Relaxed surfaces of ScBiO4 (I41md)

Miller indices refer to the conventional cell with roughly a = 6.9 Å, c = 6.6 Å. A slab's termination, or an adsorbate's site, needn't be the most stable one. Unless it was free, the lattice is the bulk crystal's, which may come from another functional.

A (100) slab with H added as an adsorbate (6 Bi, 1 H, 24 O and 6 Sc atoms, net moment 1 μB), relaxed in r2SCAN with the first 12 atoms held:
37
Lattice="6.5857 0 0 0 6.8714 0 0 0 24.4707" pbc="T T F"
O 3.257 3.436 6.18
O 6.491 3.444 6.326
O 1.609 1.3 7.379
O 4.871 1.257 7.413
Sc 1.662 3.441 7.361
Bi 4.821 3.441 7.446
O 1.61 5.581 7.37
O 4.871 5.625 7.387
Bi 3.202 0.003 7.613
Sc 6.572 0.001 7.66
O 6.531 3.439 8.91
O 3.298 3.454 8.88
O 6.564 6.87 9.627
O 3.24 0.001 9.671
Bi 1.567 0.003 11.003
Sc 4.919 0.003 11.03
O 1.623 2.097 10.981
O 4.902 2.071 11.016
Sc 3.326 3.439 10.978
Bi 6.49 3.438 10.96
O 1.623 4.78 10.987
O 4.902 4.806 11.024
O 3.203 0.007 12.335
O 6.554 0.004 12.317
O 6.576 3.441 13.035
O 3.265 3.431 13.181
Sc 6.538 6.868 14.297
Bi 4.904 3.437 14.419
Bi 3.137 0.009 14.464
O 4.93 1.324 14.528
O 4.917 5.553 14.535
O 1.466 1.358 14.604
Sc 1.538 3.44 14.55
O 1.478 5.521 14.589
O 6.439 3.449 15.713
O 3.245 3.429 15.853
H 3.47 3.479 16.784

A (100) slab with H added as an adsorbate (6 Bi, 1 H, 24 O and 6 Sc atoms), relaxed in r2SCAN with the first 12 atoms held:
37
Lattice="6.5857 0 0 0 6.8714 0 0 0 24.4707" pbc="T T F"
O 3.257 3.436 6.18
O 6.491 3.444 6.326
O 1.609 1.3 7.379
O 4.871 1.257 7.413
Sc 1.662 3.441 7.361
Bi 4.821 3.441 7.446
O 1.61 5.581 7.37
O 4.871 5.625 7.387
Bi 3.202 0.003 7.613
Sc 6.572 0.001 7.66
O 6.531 3.439 8.91
O 3.298 3.454 8.88
O 6.571 0.009 9.625
O 3.242 0.004 9.676
Bi 1.573 0.005 11.003
Sc 4.929 0.005 11.021
O 1.61 2.1 11
O 4.902 2.071 11.021
Bi 6.48 3.439 10.979
Sc 3.318 3.45 10.965
O 1.602 4.781 10.99
O 4.912 4.815 11.008
O 3.217 6.859 12.347
O 6.561 6.87 12.307
O 6.55 3.449 13.108
O 3.263 3.492 13.064
Sc 6.585 0.038 14.281
Bi 4.856 3.451 14.422
O 4.979 1.335 14.501
Sc 1.726 3.447 14.545
Bi 3.185 6.869 14.475
O 1.535 1.363 14.557
O 1.49 5.544 14.641
O 5.031 5.571 14.599
O 3.333 3.462 15.748
O 6.528 3.378 15.824
H 6.387 4.071 16.478

A (100) slab (6 Bi, 24 O and 6 Sc atoms), relaxed in r2SCAN with the first 12 atoms held:
36
Lattice="6.5857 0 0 0 6.8714 0 0 0 24.4707" pbc="T T F"
O 3.257 3.436 6.18
O 6.491 3.444 6.326
O 1.609 1.3 7.379
O 4.871 1.257 7.413
Sc 1.662 3.441 7.361
Bi 4.821 3.441 7.446
O 1.61 5.581 7.37
O 4.871 5.625 7.387
Bi 3.202 0.003 7.613
Sc 6.572 0.001 7.66
O 6.531 3.439 8.91
O 3.298 3.454 8.88
O 6.564 0 9.622
O 3.238 0.001 9.669
Bi 1.563 0.003 10.985
Sc 4.937 0.003 10.985
O 1.623 2.08 10.983
O 4.899 2.056 10.983
Sc 3.331 3.441 10.986
Bi 6.475 3.437 10.986
O 1.621 4.797 10.986
O 4.902 4.823 10.988
O 3.238 0.002 12.301
O 6.565 0.005 12.348
O 3.297 3.443 13.092
O 6.532 3.436 13.061
Sc 6.568 0.003 14.31
Bi 3.198 0 14.357
Bi 4.819 3.437 14.526
O 1.607 1.297 14.598
O 4.866 1.254 14.564
Sc 1.66 3.437 14.611
O 1.604 5.578 14.594
O 4.868 5.622 14.578
O 6.489 3.436 15.645
O 3.255 3.438 15.793
